Relaxed surfaces of Li4Mn3Ti2O10 (P-1)

Miller indices refer to the conventional cell with roughly a = 5.2 Å, b = 5.3 Å, c = 7.9 Å, alpha = 72.0°, beta = 73.0°, gamma = 78.5°. A slab's termination, or an adsorbate's site, needn't be the most stable one. Unless it was free, the lattice is the bulk crystal's, which may come from another functional.

A (11-2) slab with O2H added as an adsorbate (1 H, 32 Li, 24 Mn, 82 O and 16 Ti atoms, net moment 1 μB), relaxed in r2SCAN+U with the first 38 atoms held:
155
Lattice="13.0102 0 0 0.205 13.1896 0 0 0 22.0411" pbc="T T F"
O 3.156 9.869 6.012
O 9.662 9.868 6.013
Li 5.563 8.89 6.139
Li 12.068 8.886 6.14
O 6.152 11.232 6.182
O 12.658 11.234 6.182
Mn 0.019 0.102 6.297
Mn 6.527 0.103 6.297
O 0.562 2.163 6.321
O 7.067 2.164 6.32
O 4.455 7.38 6.288
O 10.96 7.378 6.288
Li 4.12 11.532 6.333
Li 10.623 11.532 6.334
O 8.662 12.419 6.349
Mn 2.711 8.062 6.389
Mn 9.215 8.061 6.389
Ti 1.464 10.677 6.428
Ti 7.969 10.676 6.429
O 2.157 12.421 6.351
Li 2.563 1.402 6.478
Li 9.071 1.419 6.478
O 3.556 3.665 6.504
O 10.061 3.663 6.503
Mn 4.116 5.538 6.533
Mn 10.62 5.537 6.533
O 0.936 8.778 6.468
O 7.441 8.777 6.467
O 4.569 1.042 6.585
O 11.073 1.043 6.586
Li 1.326 4.443 6.58
Li 7.828 4.445 6.581
O 5.864 4.708 6.594
O 12.369 4.707 6.593
Ti 5.417 2.891 6.674
Ti 11.924 2.891 6.674
O 2.295 6.159 6.749
O 8.8 6.159 6.749
O 1.323 10.693 8.382
O 7.829 10.687 8.373
Li 2.211 12.537 8.425
Li 8.707 12.541 8.405
O 6.559 13.165 8.428
O 13.062 13.164 8.433
Ti 4.479 0.717 8.466
Ti 10.98 0.726 8.468
O 2.674 1.333 8.523
O 9.173 1.33 8.518
O 5.323 2.6 8.519
O 11.828 2.598 8.519
O 4.235 12.068 8.547
Mn 3.292 3.457 8.574
Mn 9.791 3.453 8.571
Mn 7.355 8.774 8.649
Mn 6.006 11.347 8.573
Mn 12.51 11.35 8.573
O 10.742 12.069 8.552
Li 5.972 5.125 8.673
Li 12.473 5.13 8.677
O 10.493 5.6 8.748
Li 4.705 7.646 8.733
Li 11.224 7.637 8.721
O 2.651 8.079 8.748
O 9.157 8.072 8.716
Mn 0.852 8.783 8.677
Li 0.67 1.752 8.774
Li 7.173 1.759 8.777
O 1.385 4.393 8.76
O 7.887 4.388 8.762
O 3.985 5.607 8.754
Ti 2.21 6.225 8.783
Ti 8.715 6.211 8.777
O 0.311 6.982 8.873
O 6.816 6.975 8.855
O 5.576 9.474 8.935
O 12.087 9.487 8.951
O 4.425 0.833 10.565
O 10.913 0.831 10.556
Li 9.358 8.621 10.626
O 0.858 2.248 10.739
O 9.691 3.347 10.664
O 3.194 3.351 10.67
Ti 1.277 4.112 10.703
Ti 7.789 4.112 10.724
O 8.629 5.927 10.747
Mn 2.646 1.543 10.792
Mn 9.137 1.542 10.805
O 7.352 2.252 10.751
O 6.022 4.755 10.762
O 12.529 4.751 10.753
Li 4.041 5.239 10.816
Li 10.535 5.216 10.822
O 2.123 5.927 10.762
Li 2.842 8.598 10.762
Li 5.273 2.687 10.887
Li 11.761 2.67 10.899
O 7.396 8.995 10.948
O 5.991 11.425 10.853
O 12.472 11.443 10.945
Mn 10.697 12.151 10.91
Mn 0.261 6.895 10.999
Mn 6.77 6.882 10.972
O 4.7 7.733 10.982
O 11.18 7.736 10.987
O 0.848 9.001 10.986
Ti 5.602 9.599 11.032
Li 1.53 10.919 11.033
Mn 4.231 12.16 10.958
O 2.364 12.793 11.009
O 8.854 12.794 11.043
Ti 12.041 9.604 11.058
O 10.158 10.34 11.086
Li 8.034 10.94 11.051
O 3.672 10.346 11.236
O 1.174 4.12 12.772
O 7.68 4.136 12.779
Ti 11.076 7.423 12.823
Ti 4.62 7.487 12.824
Mn 12.353 4.769 12.947
O 10.621 5.601 12.887
O 4.132 5.671 12.934
O 5.58 9.269 12.882
O 11.969 9.304 12.934
Ti 2.115 12.801 12.912
O 2.519 1.487 13.017
O 9.021 1.517 13.001
Mn 0.74 2.229 13.036
O 11.99 2.889 13.02
Mn 5.86 4.793 12.958
Li 2.229 5.693 12.959
Li 8.697 5.799 12.991
Ti 8.678 12.813 12.962
Mn 7.249 2.229 13.075
O 5.489 2.914 13.055
O 6.449 6.64 13.05
O 12.915 6.622 13.068
Li 7.53 8.971 13.074
Li 1.02 9.114 13.056
O 1.513 11.08 13.094
Li 12.546 11.927 13.1
O 3.049 8.4 13.208
O 8.06 11.064 13.163
O 3.988 12.215 13.196
O 10.525 12.306 13.248
O 0.245 0.421 13.331
Li 10.939 1.286 13.3
Li 4.417 1.372 13.291
O 9.493 8.182 13.314
Mn 10.004 10.226 13.272
Mn 3.603 10.299 13.299
O 6.799 0.414 13.462
Li 6.131 11.793 13.568
O 4.039 10.203 15.133
O 5.242 10.98 15.353
H 4.875 11.742 15.819

A (11-2) slab (32 Li, 24 Mn, 80 O and 16 Ti atoms), relaxed in r2SCAN+U with the first 38 atoms held:
152
Lattice="13.0102 0 0 0.205 13.1896 0 0 0 22.0411" pbc="T T F"
O 3.156 9.869 6.012
O 9.662 9.868 6.013
Li 5.563 8.89 6.139
Li 12.068 8.886 6.14
O 6.152 11.232 6.182
O 12.658 11.234 6.182
Mn 0.019 0.102 6.297
Mn 6.527 0.103 6.297
O 0.562 2.163 6.321
O 7.067 2.164 6.32
O 4.455 7.38 6.288
O 10.96 7.378 6.288
Li 4.12 11.532 6.333
Li 10.623 11.532 6.334
O 8.662 12.419 6.349
Mn 2.711 8.062 6.389
Mn 9.215 8.061 6.389
Ti 1.464 10.677 6.428
Ti 7.969 10.676 6.429
O 2.157 12.421 6.351
Li 2.563 1.402 6.478
Li 9.071 1.419 6.478
O 3.556 3.665 6.504
O 10.061 3.663 6.503
Mn 4.116 5.538 6.533
Mn 10.62 5.537 6.533
O 0.936 8.778 6.468
O 7.441 8.777 6.467
O 4.569 1.042 6.585
O 11.073 1.043 6.586
Li 1.326 4.443 6.58
Li 7.828 4.445 6.581
O 5.864 4.708 6.594
O 12.369 4.707 6.593
Ti 5.417 2.891 6.674
Ti 11.924 2.891 6.674
O 2.295 6.159 6.749
O 8.8 6.159 6.749
O 1.322 10.691 8.377
O 7.828 10.69 8.377
Li 2.209 12.538 8.417
Li 8.713 12.54 8.408
O 6.563 13.164 8.432
O 13.066 13.164 8.433
Ti 4.479 0.726 8.469
Ti 10.984 0.727 8.469
O 2.672 1.328 8.518
O 9.177 1.329 8.519
O 5.324 2.598 8.518
O 11.83 2.598 8.519
Mn 3.286 3.454 8.571
Mn 9.793 3.457 8.573
Mn 6.009 11.35 8.572
Mn 12.513 11.35 8.572
O 4.243 12.069 8.553
O 10.746 12.069 8.554
Li 5.967 5.121 8.68
Li 12.474 5.123 8.679
Li 4.711 7.638 8.73
Li 11.216 7.637 8.732
O 2.646 8.077 8.728
O 9.151 8.075 8.728
Mn 0.846 8.779 8.666
Mn 7.352 8.779 8.666
Li 0.672 1.757 8.779
Li 7.178 1.758 8.778
O 1.384 4.392 8.761
O 7.888 4.391 8.762
O 3.984 5.605 8.75
O 10.489 5.602 8.75
Ti 2.207 6.215 8.781
Ti 8.711 6.214 8.781
O 0.305 6.981 8.867
O 6.81 6.98 8.865
O 5.582 9.487 8.954
O 12.086 9.488 8.954
O 4.423 0.831 10.557
O 10.926 0.831 10.555
O 0.859 2.251 10.747
O 7.363 2.251 10.746
O 3.193 3.35 10.664
O 9.698 3.35 10.663
Ti 1.285 4.115 10.722
Ti 7.789 4.115 10.723
Li 2.842 8.604 10.663
Li 9.344 8.607 10.655
Mn 2.646 1.545 10.805
Mn 9.15 1.545 10.803
O 6.024 4.751 10.758
O 12.531 4.751 10.757
Li 4.033 5.211 10.821
Li 10.536 5.209 10.824
O 2.12 5.932 10.751
O 8.625 5.931 10.751
Li 5.273 2.667 10.908
Li 11.776 2.669 10.905
Mn 10.71 12.15 10.91
Mn 4.209 12.15 10.92
Mn 0.253 6.887 10.989
Mn 6.757 6.885 10.986
O 4.673 7.73 10.986
O 11.176 7.732 10.983
O 0.847 8.992 10.992
O 7.354 8.99 10.989
O 5.982 11.437 10.959
O 12.484 11.438 10.956
O 2.368 12.796 11.042
O 8.873 12.796 11.042
Ti 5.542 9.6 11.058
Ti 12.044 9.6 11.057
O 3.663 10.336 11.086
O 10.163 10.338 11.083
Li 1.528 10.927 11.062
Li 8.028 10.931 11.058
O 1.18 4.138 12.775
O 7.685 4.137 12.774
Ti 4.569 7.421 12.822
Ti 11.069 7.421 12.819
Mn 12.359 4.77 12.95
O 4.121 5.599 12.898
O 10.623 5.598 12.893
O 5.465 9.292 12.938
O 11.964 9.293 12.937
O 2.536 1.517 13.011
O 9.042 1.517 13.006
O 5.498 2.889 13.042
O 12.003 2.89 13.035
Mn 5.854 4.768 12.953
Li 2.198 5.794 12.989
Li 8.701 5.795 12.986
Ti 2.2 12.816 12.961
Ti 8.707 12.816 12.959
Mn 0.758 2.231 13.054
Mn 7.263 2.23 13.056
O 6.415 6.631 13.067
O 12.914 6.632 13.067
Li 0.979 9.02 13.061
Li 7.489 8.991 13.054
O 1.556 11.068 13.136
O 8.058 11.071 13.137
Li 6.102 11.933 13.113
Li 12.592 11.942 13.107
O 4.041 12.297 13.248
Li 4.444 1.293 13.321
Li 10.945 1.31 13.319
O 2.981 8.182 13.303
O 9.479 8.181 13.299
Mn 3.503 10.221 13.263
Mn 10.001 10.223 13.263
O 10.542 12.298 13.253
O 0.305 0.42 13.39
O 6.809 0.421 13.394

A (11-2) slab with OH added as an adsorbate (1 H, 32 Li, 24 Mn, 81 O and 16 Ti atoms, net moment 1 μB), relaxed in r2SCAN+U with the first 38 atoms held:
154
Lattice="13.0102 0 0 0.205 13.1896 0 0 0 22.0411" pbc="T T F"
O 3.156 9.869 6.012
O 9.662 9.868 6.013
Li 5.563 8.89 6.139
Li 12.068 8.886 6.14
O 6.152 11.232 6.182
O 12.658 11.234 6.182
Mn 0.019 0.102 6.297
Mn 6.527 0.103 6.297
O 0.562 2.163 6.321
O 7.067 2.164 6.32
O 4.455 7.38 6.288
O 10.96 7.378 6.288
Li 4.12 11.532 6.333
Li 10.623 11.532 6.334
O 8.662 12.419 6.349
Mn 2.711 8.062 6.389
Mn 9.215 8.061 6.389
Ti 1.464 10.677 6.428
Ti 7.969 10.676 6.429
O 2.157 12.421 6.351
Li 2.563 1.402 6.478
Li 9.071 1.419 6.478
O 3.556 3.665 6.504
O 10.061 3.663 6.503
Mn 4.116 5.538 6.533
Mn 10.62 5.537 6.533
O 0.936 8.778 6.468
O 7.441 8.777 6.467
O 4.569 1.042 6.585
O 11.073 1.043 6.586
Li 1.326 4.443 6.58
Li 7.828 4.445 6.581
O 5.864 4.708 6.594
O 12.369 4.707 6.593
Ti 5.417 2.891 6.674
Ti 11.924 2.891 6.674
O 2.295 6.159 6.749
O 8.8 6.159 6.749
O 1.311 10.684 8.374
O 7.834 10.694 8.381
Li 8.727 12.54 8.401
O 6.556 13.168 8.425
O 13.062 13.165 8.436
Ti 10.987 0.727 8.47
Ti 4.476 0.761 8.491
O 9.176 1.329 8.517
O 2.69 1.356 8.498
O 5.325 2.591 8.528
O 11.827 2.601 8.517
Mn 3.281 3.468 8.568
Mn 9.788 3.454 8.567
Mn 12.508 11.347 8.563
Mn 6.029 11.366 8.642
O 10.744 12.069 8.552
Li 2.157 12.535 8.649
O 1.375 4.389 8.744
Li 5.968 5.143 8.676
Li 12.471 5.116 8.666
O 3.982 5.603 8.746
O 10.488 5.606 8.748
Li 4.702 7.641 8.743
Li 11.21 7.649 8.714
O 2.639 8.079 8.717
O 9.149 8.081 8.726
Mn 0.837 8.782 8.657
Mn 7.351 8.782 8.656
Li 7.185 1.75 8.781
Li 0.67 1.771 8.757
O 7.887 4.399 8.754
Ti 2.2 6.218 8.776
Ti 8.714 6.217 8.779
O 0.295 6.98 8.838
O 4.249 12.09 8.828
O 6.807 6.989 8.865
O 5.585 9.498 8.947
O 12.08 9.492 8.958
O 4.421 0.846 10.583
O 10.926 0.833 10.552
Li 2.803 8.647 10.618
O 0.825 2.242 10.728
O 7.366 2.258 10.735
O 3.167 3.339 10.657
O 9.697 3.357 10.657
Ti 1.29 4.096 10.7
Ti 7.787 4.121 10.713
O 6.022 4.757 10.738
O 12.525 4.753 10.745
O 2.107 5.928 10.731
O 8.624 5.938 10.749
Li 9.35 8.613 10.653
Mn 2.614 1.498 10.8
Mn 9.153 1.55 10.796
Li 4.016 5.205 10.809
Li 10.539 5.206 10.818
O 2.4 12.793 10.795
Li 5.248 2.719 10.885
Li 11.781 2.676 10.886
Mn 0.21 6.851 10.936
O 5.96 11.445 10.919
Mn 10.708 12.15 10.91
Mn 4.134 12.183 10.901
Mn 6.758 6.898 10.983
O 4.658 7.75 10.953
O 11.166 7.737 10.978
O 0.833 8.963 10.992
O 7.333 9.004 11.002
Ti 5.526 9.616 11.037
O 3.634 10.366 11.022
O 12.486 11.443 10.981
O 8.87 12.8 11.03
Ti 12.067 9.598 11.064
O 10.163 10.341 11.082
Li 8.055 10.917 11.052
Li 1.491 11.099 11.161
O 1.187 4.14 12.749
O 7.683 4.154 12.762
O 4.111 5.594 12.85
Ti 4.539 7.423 12.781
Ti 11.059 7.435 12.811
O 4.133 12.333 12.76
O 2.529 1.5 12.941
Mn 5.848 4.783 12.93
Mn 12.376 4.784 12.935
O 10.641 5.606 12.897
Li 2.199 5.801 12.936
O 5.386 9.317 12.921
O 11.965 9.275 12.942
Li 6.113 11.951 12.941
Ti 8.704 12.826 12.948
O 9.039 1.526 13.001
Mn 0.755 2.238 13.012
Mn 7.26 2.243 13.032
O 5.496 2.907 12.988
O 12.006 2.909 13.022
Li 8.721 5.783 12.975
O 12.942 6.661 13.044
Li 12.652 11.974 13.022
Li 4.497 1.283 13.127
O 6.384 6.653 13.051
Li 0.932 8.647 13.057
Li 7.462 9.033 13.056
O 8.051 11.078 13.113
O 1.617 11.166 13.139
O 2.917 8.131 13.242
Mn 3.415 10.198 13.159
O 10.539 12.307 13.24
O 6.798 0.435 13.344
Li 10.95 1.318 13.321
O 9.471 8.188 13.285
Mn 10.006 10.235 13.252
O 0.279 0.453 13.44
Ti 2.224 12.897 13.49
O 2.764 12.843 15.252
H 2.239 12.484 15.971

A (11-2) slab with OH added as an adsorbate (1 H, 32 Li, 24 Mn, 81 O and 16 Ti atoms, net moment 1 μB), relaxed in r2SCAN+U with the first 38 atoms held:
154
Lattice="13.0102 0 0 0.205 13.1896 0 0 0 22.0411" pbc="T T F"
O 3.156 9.869 6.012
O 9.662 9.868 6.013
Li 5.563 8.89 6.139
Li 12.068 8.886 6.14
O 6.152 11.232 6.182
O 12.658 11.234 6.182
Mn 0.019 0.102 6.297
Mn 6.527 0.103 6.297
O 0.562 2.163 6.321
O 7.067 2.164 6.32
O 4.455 7.38 6.288
O 10.96 7.378 6.288
Li 4.12 11.532 6.333
Li 10.623 11.532 6.334
O 8.662 12.419 6.349
Mn 2.711 8.062 6.389
Mn 9.215 8.061 6.389
Ti 1.464 10.677 6.428
Ti 7.969 10.676 6.429
O 2.157 12.421 6.351
Li 2.563 1.402 6.478
Li 9.071 1.419 6.478
O 3.556 3.665 6.504
O 10.061 3.663 6.503
Mn 4.116 5.538 6.533
Mn 10.62 5.537 6.533
O 0.936 8.778 6.468
O 7.441 8.777 6.467
O 4.569 1.042 6.585
O 11.073 1.043 6.586
Li 1.326 4.443 6.58
Li 7.828 4.445 6.581
O 5.864 4.708 6.594
O 12.369 4.707 6.593
Ti 5.417 2.891 6.674
Ti 11.924 2.891 6.674
O 2.295 6.159 6.749
O 8.8 6.159 6.749
O 1.314 10.68 8.376
O 7.833 10.689 8.378
Li 8.722 12.534 8.418
O 6.569 13.174 8.448
O 13.055 13.16 8.428
Ti 4.545 0.702 8.485
Ti 10.982 0.717 8.466
O 9.174 1.327 8.51
O 5.334 2.598 8.514
O 11.826 2.598 8.515
O 4.267 12.073 8.485
O 10.741 12.06 8.541
Mn 3.326 3.487 8.577
Mn 9.791 3.455 8.567
Mn 6.014 11.331 8.565
Mn 12.508 11.342 8.561
Li 2.196 12.489 8.633
O 2.679 1.359 8.709
O 1.394 4.379 8.725
O 7.887 4.383 8.749
Li 5.977 5.135 8.674
Li 12.471 5.115 8.669
O 3.988 5.603 8.746
O 10.491 5.6 8.745
Li 4.713 7.628 8.737
Li 11.213 7.633 8.72
O 2.645 8.072 8.724
O 9.155 8.07 8.723
Mn 0.846 8.778 8.666
Mn 7.358 8.77 8.666
Li 0.648 1.755 8.752
Li 7.203 1.794 8.76
Ti 2.198 6.217 8.761
Ti 8.71 6.21 8.778
O 0.31 6.969 8.858
O 6.815 6.97 8.861
O 5.583 9.472 8.922
O 12.085 9.478 8.944
O 10.92 0.82 10.543
O 4.42 0.828 10.56
O 3.169 3.27 10.644
Mn 2.614 1.433 10.705
O 0.862 2.193 10.667
O 7.365 2.244 10.727
O 9.698 3.341 10.653
Ti 1.295 4.09 10.675
Ti 7.78 4.107 10.713
O 6.018 4.741 10.74
O 12.534 4.713 10.716
O 2.119 5.89 10.73
O 8.624 5.92 10.745
Li 2.826 8.622 10.651
Li 9.347 8.592 10.659
Mn 9.147 1.535 10.79
Li 4.039 5.246 10.811
Li 10.535 5.211 10.807
O 2.395 12.775 10.758
Li 5.214 2.698 10.919
Li 11.728 2.685 10.856
O 5.983 11.411 10.914
Mn 4.173 12.137 10.924
Mn 10.705 12.134 10.898
Mn 0.256 6.869 10.975
Mn 6.766 6.889 10.992
O 4.668 7.705 10.963
O 11.186 7.715 10.974
O 0.848 8.975 10.98
O 7.357 8.975 10.967
Ti 5.527 9.595 11.028
Ti 12.057 9.584 11.048
O 3.657 10.302 11.048
Li 8.027 10.903 11.027
O 12.482 11.429 10.953
O 8.866 12.78 11.012
O 10.169 10.32 11.073
Li 1.517 11.054 11.114
O 2.549 1.445 12.612
O 1.183 4.098 12.709
O 7.678 4.128 12.762
Ti 4.557 7.41 12.8
Ti 11.083 7.407 12.811
Mn 0.74 2.191 12.887
Mn 12.367 4.743 12.909
Mn 5.842 4.757 12.937
O 4.107 5.583 12.868
O 10.637 5.579 12.875
O 5.464 9.28 12.907
O 11.986 9.269 12.925
Ti 8.695 12.804 12.928
O 9.033 1.5 12.996
Mn 7.254 2.22 13.025
O 5.487 2.874 12.985
O 12.002 2.861 12.957
Li 2.185 5.764 12.96
Li 8.718 5.758 12.982
O 12.936 6.592 13.043
Li 1.001 8.997 13.041
Li 7.482 9.035 13.04
Li 6.104 11.89 13.039
Li 12.668 11.968 12.977
Li 4.569 1.15 13.121
O 6.398 6.612 13.061
O 1.59 11.112 13.116
O 8.062 11.056 13.119
O 4.117 12.285 13.075
Mn 3.515 10.223 13.218
O 10.541 12.296 13.21
O 6.78 0.408 13.308
Li 10.965 1.25 13.285
O 2.971 8.176 13.269
O 9.502 8.171 13.286
Mn 10.024 10.221 13.252
O 0.298 0.445 13.359
Ti 2.261 12.817 13.423
O 2.544 13.001 15.244
H 1.566 0.062 15.758

A (11-2) slab with OH added as an adsorbate (1 H, 32 Li, 24 Mn, 81 O and 16 Ti atoms, net moment 1 μB), relaxed in r2SCAN+U with the first 38 atoms held:
154
Lattice="13.0102 0 0 0.205 13.1896 0 0 0 22.0411" pbc="T T F"
O 3.156 9.869 6.012
O 9.662 9.868 6.013
Li 5.563 8.89 6.139
Li 12.068 8.886 6.14
O 6.152 11.232 6.182
O 12.658 11.234 6.182
Mn 0.019 0.102 6.297
Mn 6.527 0.103 6.297
O 0.562 2.163 6.321
O 7.067 2.164 6.32
O 4.455 7.38 6.288
O 10.96 7.378 6.288
Li 4.12 11.532 6.333
Li 10.623 11.532 6.334
O 8.662 12.419 6.349
Mn 2.711 8.062 6.389
Mn 9.215 8.061 6.389
Ti 1.464 10.677 6.428
Ti 7.969 10.676 6.429
O 2.157 12.421 6.351
Li 2.563 1.402 6.478
Li 9.071 1.419 6.478
O 3.556 3.665 6.504
O 10.061 3.663 6.503
Mn 4.116 5.538 6.533
Mn 10.62 5.537 6.533
O 0.936 8.778 6.468
O 7.441 8.777 6.467
O 4.569 1.042 6.585
O 11.073 1.043 6.586
Li 1.326 4.443 6.58
Li 7.828 4.445 6.581
O 5.864 4.708 6.594
O 12.369 4.707 6.593
Ti 5.417 2.891 6.674
Ti 11.924 2.891 6.674
O 2.295 6.159 6.749
O 8.8 6.159 6.749
O 1.306 10.678 8.375
O 7.835 10.683 8.375
Li 8.695 12.553 8.409
O 6.578 13.169 8.425
O 13.049 13.158 8.437
Ti 4.464 0.725 8.459
Ti 10.982 0.723 8.468
O 2.681 1.35 8.497
O 9.17 1.335 8.52
O 5.329 2.606 8.518
O 11.823 2.595 8.52
Mn 6.016 11.368 8.541
O 4.261 12.069 8.494
Mn 3.288 3.443 8.577
Mn 9.786 3.45 8.573
Mn 7.359 8.773 8.648
Mn 12.504 11.341 8.563
O 10.737 12.063 8.562
Li 2.192 12.51 8.604
Li 5.961 5.121 8.673
Li 12.471 5.107 8.689
Li 4.698 7.618 8.689
O 2.637 8.065 8.729
O 9.151 8.075 8.744
Mn 0.838 8.775 8.666
Li 0.678 1.737 8.767
Li 7.164 1.762 8.775
O 1.378 4.373 8.753
O 7.879 4.398 8.771
O 3.979 5.599 8.754
O 10.486 5.598 8.755
Ti 2.195 6.204 8.785
Ti 8.715 6.213 8.783
Li 11.22 7.636 8.752
O 0.298 6.971 8.873
O 6.809 6.985 8.855
O 5.577 9.481 8.922
O 12.08 9.486 8.969
O 4.431 0.828 10.548
O 10.897 0.82 10.555
Li 2.795 8.635 10.634
O 0.827 2.197 10.745
O 3.165 3.309 10.679
O 9.677 3.352 10.67
Ti 1.29 4.051 10.701
Ti 7.775 4.129 10.724
Li 9.338 8.577 10.695
Mn 2.622 1.446 10.809
Mn 9.127 1.546 10.793
O 7.343 2.269 10.754
O 12.53 4.716 10.76
O 6.009 4.78 10.769
Li 4.011 5.22 10.809
Li 10.547 5.195 10.828
O 2.111 5.896 10.755
O 8.62 5.942 10.758
O 2.394 12.77 10.819
Li 11.785 2.634 10.891
Li 5.226 2.684 10.874
Ti 5.503 9.642 10.939
O 5.982 11.428 10.9
Mn 10.675 12.133 10.893
Mn 4.159 12.171 10.892
Mn 0.254 6.854 10.993
Mn 6.746 6.901 10.975
O 4.653 7.724 10.98
O 11.191 7.718 11.002
O 0.837 8.984 10.998
O 7.306 8.984 11.023
O 3.646 10.313 10.995
Li 8.008 10.912 11.039
O 12.461 11.441 11.017
O 8.838 12.793 11.027
Ti 12.062 9.589 11.076
O 10.145 10.323 11.09
Li 1.514 11.096 11.151
O 1.182 4.045 12.764
O 7.657 4.176 12.785
Ti 11.098 7.401 12.836
Ti 4.554 7.47 12.797
Mn 12.371 4.713 12.939
O 10.645 5.572 12.896
O 4.081 5.664 12.929
O 5.337 9.41 12.93
Ti 8.656 12.821 12.939
O 2.561 1.382 13.01
O 8.992 1.526 13.01
Mn 0.758 2.132 13.002
Mn 7.228 2.255 13.042
O 12.012 2.821 13.024
O 5.472 2.95 13.039
Mn 5.831 4.821 12.956
Li 2.167 5.666 12.953
Li 8.742 5.794 12.967
O 11.977 9.28 12.955
Li 12.478 12.04 13.003
O 12.947 6.571 13.069
O 6.364 6.713 13.068
Li 1.029 9.051 13.069
Li 7.411 9.056 13.052
Mn 3.54 10.239 13.139
O 8.028 11.069 13.136
Li 6.088 11.869 13.082
O 1.778 10.965 13.179
O 4.103 12.077 13.157
O 10.495 12.316 13.241
O 6.747 0.439 13.338
Li 10.86 1.337 13.34
Li 4.493 1.361 13.285
O 9.503 8.155 13.295
O 2.984 8.386 13.259
Mn 9.986 10.213 13.251
O 0.313 0.334 13.444
Ti 2.268 12.802 13.608
O 2.518 12.825 15.43
H 1.825 13.177 15.994

A (11-2) slab with O added as an adsorbate (32 Li, 24 Mn, 81 O and 16 Ti atoms), relaxed in r2SCAN+U with the first 38 atoms held:
153
Lattice="13.0102 0 0 0.205 13.1896 0 0 0 22.0411" pbc="T T F"
O 3.156 9.869 6.012
O 9.662 9.868 6.013
Li 5.563 8.89 6.139
Li 12.068 8.886 6.14
O 6.152 11.232 6.182
O 12.658 11.234 6.182
Mn 0.019 0.102 6.297
Mn 6.527 0.103 6.297
O 0.562 2.163 6.321
O 7.067 2.164 6.32
O 4.455 7.38 6.288
O 10.96 7.378 6.288
Li 4.12 11.532 6.333
Li 10.623 11.532 6.334
O 8.662 12.419 6.349
Mn 2.711 8.062 6.389
Mn 9.215 8.061 6.389
Ti 1.464 10.677 6.428
Ti 7.969 10.676 6.429
O 2.157 12.421 6.351
Li 2.563 1.402 6.478
Li 9.071 1.419 6.478
O 3.556 3.665 6.504
O 10.061 3.663 6.503
Mn 4.116 5.538 6.533
Mn 10.62 5.537 6.533
O 0.936 8.778 6.468
O 7.441 8.777 6.467
O 4.569 1.042 6.585
O 11.073 1.043 6.586
Li 1.326 4.443 6.58
Li 7.828 4.445 6.581
O 5.864 4.708 6.594
O 12.369 4.707 6.593
Ti 5.417 2.891 6.674
Ti 11.924 2.891 6.674
O 2.295 6.159 6.749
O 8.8 6.159 6.749
O 1.307 10.685 8.369
O 7.847 10.69 8.373
Li 8.725 12.551 8.393
O 6.567 13.17 8.417
O 13.057 13.166 8.436
Ti 10.983 0.733 8.474
Ti 4.47 0.773 8.483
O 9.17 1.337 8.52
O 2.693 1.362 8.484
O 5.327 2.591 8.525
O 11.821 2.602 8.517
Mn 3.29 3.47 8.586
Mn 9.781 3.45 8.576
Mn 7.37 8.772 8.638
Mn 12.506 11.348 8.562
Mn 6.041 11.373 8.599
O 10.741 12.072 8.564
Li 2.145 12.538 8.634
O 1.382 4.387 8.749
Li 5.963 5.136 8.68
Li 12.473 5.114 8.69
Li 4.702 7.62 8.683
O 2.638 8.073 8.715
O 9.157 8.074 8.741
Mn 0.837 8.783 8.664
Li 0.674 1.77 8.754
Li 7.174 1.755 8.806
O 7.87 4.398 8.78
O 3.985 5.605 8.751
O 10.484 5.596 8.756
Ti 2.193 6.209 8.789
Ti 8.717 6.209 8.79
Li 11.222 7.644 8.761
O 4.254 12.083 8.778
O 0.299 6.981 8.872
O 6.81 6.989 8.859
O 5.596 9.487 8.908
O 12.081 9.497 8.966
O 4.417 0.805 10.56
O 10.91 0.837 10.551
Li 2.796 8.649 10.6
O 0.824 2.222 10.706
O 3.175 3.318 10.68
O 9.67 3.361 10.671
Ti 1.277 4.065 10.714
Ti 7.765 4.123 10.737
O 12.529 4.743 10.748
O 2.119 5.917 10.749
Li 9.36 8.599 10.687
O 2.41 12.758 10.722
Mn 2.616 1.469 10.818
Mn 9.138 1.557 10.828
O 7.336 2.27 10.787
O 6.005 4.791 10.794
Li 4.015 5.213 10.813
Li 10.542 5.201 10.832
O 8.619 5.945 10.759
Mn 4.13 12.149 10.815
Li 11.776 2.646 10.918
Ti 5.543 9.631 10.94
O 3.654 10.332 10.907
O 5.979 11.442 10.852
Mn 10.697 12.155 10.904
Li 5.197 2.635 11.04
Mn 0.259 6.876 10.995
Mn 6.755 6.898 10.978
O 4.663 7.749 10.968
O 11.194 7.742 10.998
O 0.846 9.002 10.99
O 7.326 9.001 11.011
O 12.479 11.46 11.016
Ti 12.074 9.608 11.08
O 10.159 10.348 11.094
Li 8.062 10.934 11.061
O 8.864 12.816 11.055
Li 1.48 11.123 11.181
O 1.172 4.089 12.749
O 4.127 12.117 12.71
O 7.661 4.19 12.8
Ti 11.099 7.426 12.833
Ti 4.558 7.487 12.791
O 2.52 1.509 12.919
Mn 12.362 4.747 12.94
O 10.639 5.603 12.89
O 4.084 5.686 12.937
O 5.341 9.433 12.891
O 9.027 1.556 13.015
Mn 0.725 2.169 13.027
O 11.978 2.878 13.012
Mn 5.843 4.844 12.982
Li 2.155 5.704 12.951
Li 8.75 5.801 12.973
O 11.988 9.297 12.954
Li 6.085 12.032 12.951
Ti 8.704 12.831 12.98
Mn 7.252 2.261 13.099
O 5.479 2.977 13.137
O 12.945 6.603 13.065
O 6.367 6.742 13.067
Li 1.037 9.104 13.101
Li 7.443 9.099 13.062
Mn 3.535 10.262 13.059
O 8.05 11.083 13.106
Li 12.507 12.104 13.07
O 1.811 10.965 13.168
O 9.505 8.188 13.292
O 2.999 8.418 13.253
Mn 10.015 10.233 13.266
O 10.526 12.322 13.282
O 6.832 0.452 13.423
Li 10.919 1.356 13.419
O 0.274 0.422 13.502
Ti 2.318 12.884 13.591
Li 4.161 1.783 13.756
O 2.973 12.976 15.108
